Relaxed structures: R3m GeTe(11-20) on R-3m RbNdS2(10-14)

3 cells of GeTe(11-20) on 2 of RbNdS2(10-14), with [1-10-1] along [1-210]; the film is strained by +1.6% and −4.0% in the plane and +1.3% along its normal. The learned potential PET-MAD placed the film on the substrate, for up to three pairs of terminations. DFT then relaxed up to 6 Å on each side of the interface, with the rest of the substrate held and the rest of the film rigid, and the same atoms of each slab alone.

The interface (33 Ge, 12 Nd, 12 Rb, 24 S and 33 Te atoms), relaxed in r2SCAN+rVV10:
114
Lattice="4.1958 0 0 0 18.0893 0 0 0 53.76" pbc="T T F"
S 0.003 1.717 6.85
S 0.003 10.762 6.85
Rb 2.103 8.158 6.861
Rb 2.103 17.202 6.861
Nd 2.098 3.547 7.161
S 0.001 5.561 7.211
Nd 2.098 12.592 7.161
S 0.001 14.605 7.211
S 2.098 3.72 9.965
S 2.098 12.765 9.965
Rb 0.002 1.155 10.113
Nd 4.195 5.734 10.093
Rb 0.002 10.2 10.113
Nd 4.195 14.779 10.093
S 2.097 7.674 10.289
S 2.097 16.719 10.289
S 0 5.791 13.032
S 0 14.835 13.032
Rb 2.098 3.205 13.238
Nd 2.098 7.728 13.238
Rb 2.098 12.25 13.238
Nd 2.098 16.772 13.238
S 0 0.62 13.443
S 0 9.665 13.443
S 2.098 7.737 16.101
S 2.098 16.782 16.101
Nd 0 0.629 16.306
Rb 0 5.152 16.306
Nd 0 9.674 16.306
Rb 0 14.196 16.306
S 2.098 2.567 16.512
S 2.098 11.611 16.512
S 4.184 0.687 19.182
S 4.194 9.665 19.184
Rb 2.094 16.157 19.341
Nd 2.081 2.584 19.376
Rb 2.083 7.156 19.439
Nd 2.098 11.621 19.406
S 0.004 13.555 19.526
S 4.179 4.579 19.657
S 2.064 2.606 22.222
S 2.105 11.7 22.226
Nd 0.021 13.687 22.323
Nd 4.145 4.446 22.452
Rb 4.102 9.145 22.493
S 2.125 15.492 22.467
Rb 4.162 18.067 22.529
S 2.041 6.413 23.091
Ge 0.897 6.71 25.324
Te 0.544 4.038 25.651
Ge 0.507 12.754 25.736
Te 0.492 16.186 25.709
Te 0.53 10.098 25.761
Ge 0.528 0.777 25.956
Ge 2.803 4.004 27.634
Te 2.642 7.052 27.592
Ge 2.716 9.873 27.641
Te 2.574 13.127 27.568
Ge 2.686 16.011 27.581
Te 2.602 1.082 27.765
Te 0.545 4.115 29.832
Ge 0.746 6.876 29.772
Te 0.554 10.139 29.888
Te 0.537 16.159 29.875
Ge 0.641 0.783 30.006
Ge 0.647 12.852 29.975
Te 2.637 1.083 31.948
Ge 2.879 3.957 31.945
Te 2.637 7.112 31.948
Ge 2.879 9.987 31.945
Te 2.637 13.142 31.948
Ge 2.879 16.017 31.945
Ge 0.781 0.942 34.061
Te 0.539 4.098 34.063
Ge 0.781 6.972 34.061
Te 0.539 10.127 34.063
Ge 0.781 13.002 34.061
Te 0.539 16.157 34.063
Te 2.637 1.083 36.178
Ge 2.879 3.957 36.176
Te 2.637 7.112 36.178
Ge 2.879 9.987 36.176
Te 2.637 13.142 36.178
Ge 2.879 16.017 36.176
Ge 0.781 0.942 38.291
Te 0.539 4.098 38.294
Ge 0.781 6.972 38.291
Te 0.539 10.127 38.294
Ge 0.781 13.002 38.291
Te 0.539 16.157 38.294
Te 2.637 1.083 40.409
Ge 2.879 3.957 40.407
Te 2.637 7.112 40.409
Ge 2.879 9.987 40.407
Te 2.637 13.142 40.409
Ge 2.879 16.017 40.407
Ge 0.667 0.807 42.39
Ge 0.667 6.837 42.39
Ge 0.667 12.866 42.39
Te 0.562 4.119 42.468
Te 0.562 10.149 42.468
Te 0.562 16.178 42.468
Te 2.599 1.111 44.712
Te 2.599 7.141 44.712
Te 2.599 13.17 44.712
Ge 2.692 3.976 44.91
Ge 2.692 10.006 44.91
Ge 2.692 16.035 44.91
Ge 0.526 0.841 46.552
Ge 0.526 6.87 46.552
Ge 0.526 12.9 46.552
Te 0.535 4.155 46.802
Te 0.535 10.184 46.802
Te 0.535 16.214 46.802

The strained slab of R3m GeTe(11-20) alone (33 Ge and 33 Te atoms), relaxed in r2SCAN+rVV10:
66
Lattice="4.1958 0 0 0 18.0893 0 0 0 34.56" pbc="T T F"
Te 0.474 4.115 6.696
Te 0.474 10.145 6.696
Te 0.474 16.175 6.696
Ge 0.462 0.77 6.94
Ge 0.463 6.799 6.94
Ge 0.462 12.829 6.94
Ge 2.639 3.947 8.594
Ge 2.639 9.976 8.594
Ge 2.639 16.006 8.594
Te 2.538 1.069 8.781
Te 2.539 7.099 8.781
Te 2.538 13.128 8.781
Te 0.507 4.086 10.953
Te 0.507 10.116 10.953
Te 0.507 16.146 10.953
Ge 0.611 0.761 11.085
Ge 0.611 6.791 11.084
Ge 0.611 12.82 11.085
Te 2.601 1.047 13.053
Ge 2.843 3.921 13.051
Te 2.601 7.077 13.053
Ge 2.843 9.951 13.051
Te 2.601 13.106 13.053
Ge 2.843 15.981 13.051
Ge 0.745 0.906 15.166
Te 0.503 4.062 15.168
Ge 0.745 6.936 15.166
Te 0.503 10.091 15.168
Ge 0.745 12.966 15.166
Te 0.503 16.121 15.168
Te 2.601 1.047 17.284
Ge 2.843 3.921 17.281
Te 2.601 7.077 17.284
Ge 2.843 9.951 17.281
Te 2.601 13.106 17.284
Ge 2.843 15.981 17.281
Ge 0.745 0.906 19.397
Te 0.503 4.062 19.399
Ge 0.745 6.936 19.397
Te 0.503 10.091 19.399
Ge 0.745 12.966 19.397
Te 0.503 16.121 19.399
Te 2.601 1.047 21.515
Ge 2.843 3.921 21.512
Te 2.601 7.077 21.515
Ge 2.843 9.951 21.512
Te 2.601 13.106 21.515
Ge 2.843 15.981 21.512
Ge 0.631 0.771 23.495
Ge 0.631 6.801 23.495
Ge 0.631 12.83 23.495
Te 0.526 4.083 23.574
Te 0.526 10.113 23.574
Te 0.526 16.143 23.574
Te 2.563 1.075 25.817
Te 2.563 7.105 25.817
Te 2.563 13.134 25.817
Ge 2.656 3.94 26.015
Ge 2.656 9.97 26.015
Ge 2.656 15.999 26.015
Ge 0.49 0.805 27.657
Ge 0.49 6.835 27.657
Ge 0.49 12.864 27.657
Te 0.499 4.119 27.907
Te 0.499 10.149 27.907
Te 0.499 16.178 27.907
